Relaxed structures: Pm-3m HoMg(100) on Pna21 BiInO3(110)

5 cells of HoMg(100) on 1 of BiInO3(110), with [02-1] along [1-10]; the film is strained by −1.1% and −2.6% in the plane and +2.5% along its normal. The learned potential PET-MAD placed the film on the substrate, for up to three pairs of terminations. DFT then relaxed up to 6 Å on each side of the interface, with the rest of the substrate held and the rest of the film rigid, and the same atoms of each slab alone.

The interface (20 Bi, 20 Ho, 20 In, 20 Mg and 60 O atoms), relaxed in r2SCAN+rVV10:
140
Lattice="8.1991 0 0 0 8.3225 0 0 0 50.4" pbc="T T F"
O 7.998 5.926 7.133
O 2.916 5.25 7.203
Bi 0.975 4.319 7.43
Bi 4.972 4.267 7.445
O 6.957 3.767 8.52
O 5.208 6.026 8.514
O 5.197 1.103 8.89
O 2.432 8.136 8.981
In 7.249 6.088 9.087
In 3.117 6.223 9.061
In 3.215 1.72 9.234
O 3.892 3.711 9.236
In 7.141 1.853 9.258
O 1.152 5.233 9.448
O 1.049 1.975 9.811
O 7.469 8.073 9.807
Bi 1.214 0.002 10.912
Bi 5.324 8.304 10.951
O 6.738 5.413 11.132
O 3.674 6.054 11.146
O 3.415 1.198 11.304
O 6.377 1.946 11.261
Bi 4.835 4.208 11.376
Bi 0.738 4.132 11.475
O 0.906 6.073 12.516
O 2.688 3.87 12.58
O 0.854 1.204 12.851
O 6.38 8.034 12.98
In 2.922 1.855 13.257
In 7.024 1.855 13.26
In 2.926 6.017 13.258
In 7.023 6.017 13.256
O 7.666 3.872 13.536
O 4.994 5.366 13.665
O 3.162 8.034 13.916
O 4.948 1.941 13.978
Bi 1.009 8.309 15.069
Bi 5.099 8.309 15.058
O 7.304 1.204 15.349
O 2.078 1.941 15.285
O 2.394 5.366 15.258
O 7.619 6.102 15.322
Bi 0.489 4.148 15.539
Bi 4.598 4.148 15.549
O 4.749 6.102 16.629
O 6.535 3.872 16.691
O 4.703 1.204 16.942
O 2.031 8.034 17.072
In 6.772 1.855 17.349
In 2.673 6.017 17.348
In 2.675 1.855 17.352
In 6.776 6.017 17.35
O 3.317 3.872 17.628
O 0.645 5.366 17.757
O 7.012 8.034 18.008
O 0.599 1.941 18.07
Bi 0.75 8.309 19.15
Bi 4.859 8.309 19.161
O 2.954 1.204 19.441
O 5.928 1.941 19.377
O 6.244 5.366 19.35
O 3.27 6.102 19.414
Bi 0.249 4.148 19.641
Bi 4.339 4.148 19.63
O 0.4 6.102 20.721
O 2.186 3.872 20.783
O 0.354 1.204 21.034
O 5.881 8.034 21.164
In 2.422 1.855 21.441
In 6.525 1.855 21.444
In 2.426 6.017 21.442
In 6.523 6.017 21.439
O 7.167 3.872 21.72
O 4.495 5.366 21.849
O 2.499 8.053 21.997
O 4.453 2.153 22.102
Bi 0.587 8.255 23.124
O 1.526 1.969 23.421
Bi 4.709 0.165 23.495
O 6.638 1.224 23.506
O 1.948 5.538 23.534
Bi 4.201 3.872 23.601
Bi 0.007 4.071 23.646
O 7.13 6.119 23.591
O 6.136 3.819 24.584
O 4.091 1.864 24.912
O 1.717 8.085 25.068
In 6.192 6.02 25.526
In 2.357 6.235 25.486
O 5.603 8.007 25.483
In 2.061 1.726 25.557
In 6.263 1.791 25.65
O 0.111 2.665 25.697
O 4.21 5.282 25.686
O 1.778 4.861 26.869
O 7.007 5.288 27.33
O 5.527 2.762 27.444
Ho 3.811 4.136 27.54
O 2.425 2.413 27.6
Ho 0.218 3.631 27.565
Bi 8.018 0.225 27.836
Bi 3.91 7.013 28.834
Ho 5.647 1.515 29.103
Ho 2.219 1.087 29.249
Ho 6.85 6.245 29.207
Mg 1.798 5.915 31.01
Mg 7.984 0.788 31.296
Mg 6.672 3.893 31.326
Mg 3.655 2.777 31.398
Mg 4.953 7.712 31.503
Ho 0.999 3.359 33.206
Ho 2.451 0.126 33.301
Ho 7.513 6.638 33.268
Ho 4.228 5.122 33.415
Ho 5.849 1.692 33.486
Mg 0.108 0.891 35.212
Mg 3.388 2.555 35.212
Mg 6.667 4.22 35.212
Mg 1.748 5.885 35.212
Mg 5.027 7.549 35.212
Ho 2.568 0.059 37.141
Ho 5.847 1.723 37.141
Ho 0.928 3.388 37.141
Ho 4.208 5.052 37.141
Ho 7.487 6.717 37.141
Mg 0.111 0.891 39.083
Mg 3.39 2.555 39.083
Mg 6.67 4.22 39.083
Mg 1.75 5.884 39.083
Mg 5.03 7.549 39.083
Ho 2.568 0.057 41.057
Ho 5.848 1.721 41.057
Ho 0.928 3.386 41.057
Ho 4.208 5.05 41.057
Ho 7.488 6.715 41.057
Mg 0.111 0.889 43.079
Mg 3.39 2.554 43.079
Mg 6.67 4.218 43.079
Mg 1.75 5.883 43.079
Mg 5.03 7.547 43.079

The strained slab of Pm-3m HoMg(100) alone (20 Ho and 20 Mg atoms), relaxed in r2SCAN+rVV10:
40
Lattice="8.1991 0 0 0 8.3225 0 0 0 26.88" pbc="T T F"
Ho 2.546 0.058 6.818
Ho 5.826 1.723 6.818
Ho 0.906 3.387 6.818
Ho 4.186 5.052 6.818
Ho 7.466 6.716 6.818
Mg 0.086 0.89 8.633
Mg 3.366 2.555 8.633
Mg 6.646 4.219 8.633
Mg 1.726 5.884 8.633
Mg 5.006 7.548 8.633
Ho 2.546 0.058 10.5
Ho 5.826 1.723 10.5
Ho 0.906 3.387 10.5
Ho 4.186 5.052 10.5
Ho 7.465 6.716 10.5
Mg 0.086 0.89 12.426
Mg 3.366 2.555 12.426
Mg 6.646 4.219 12.426
Mg 1.726 5.884 12.426
Mg 5.006 7.548 12.426
Ho 2.546 0.058 14.354
Ho 5.826 1.723 14.354
Ho 0.906 3.387 14.354
Ho 4.186 5.052 14.354
Ho 7.465 6.716 14.354
Mg 0.089 0.89 16.297
Mg 3.368 2.555 16.297
Mg 6.648 4.219 16.297
Mg 1.729 5.884 16.297
Mg 5.008 7.548 16.297
Ho 2.546 0.056 18.27
Ho 5.826 1.721 18.27
Ho 0.907 3.385 18.27
Ho 4.186 5.05 18.27
Ho 7.466 6.714 18.27
Mg 0.089 0.889 20.292
Mg 3.368 2.553 20.292
Mg 6.648 4.218 20.292
Mg 1.728 5.882 20.292
Mg 5.008 7.547 20.292
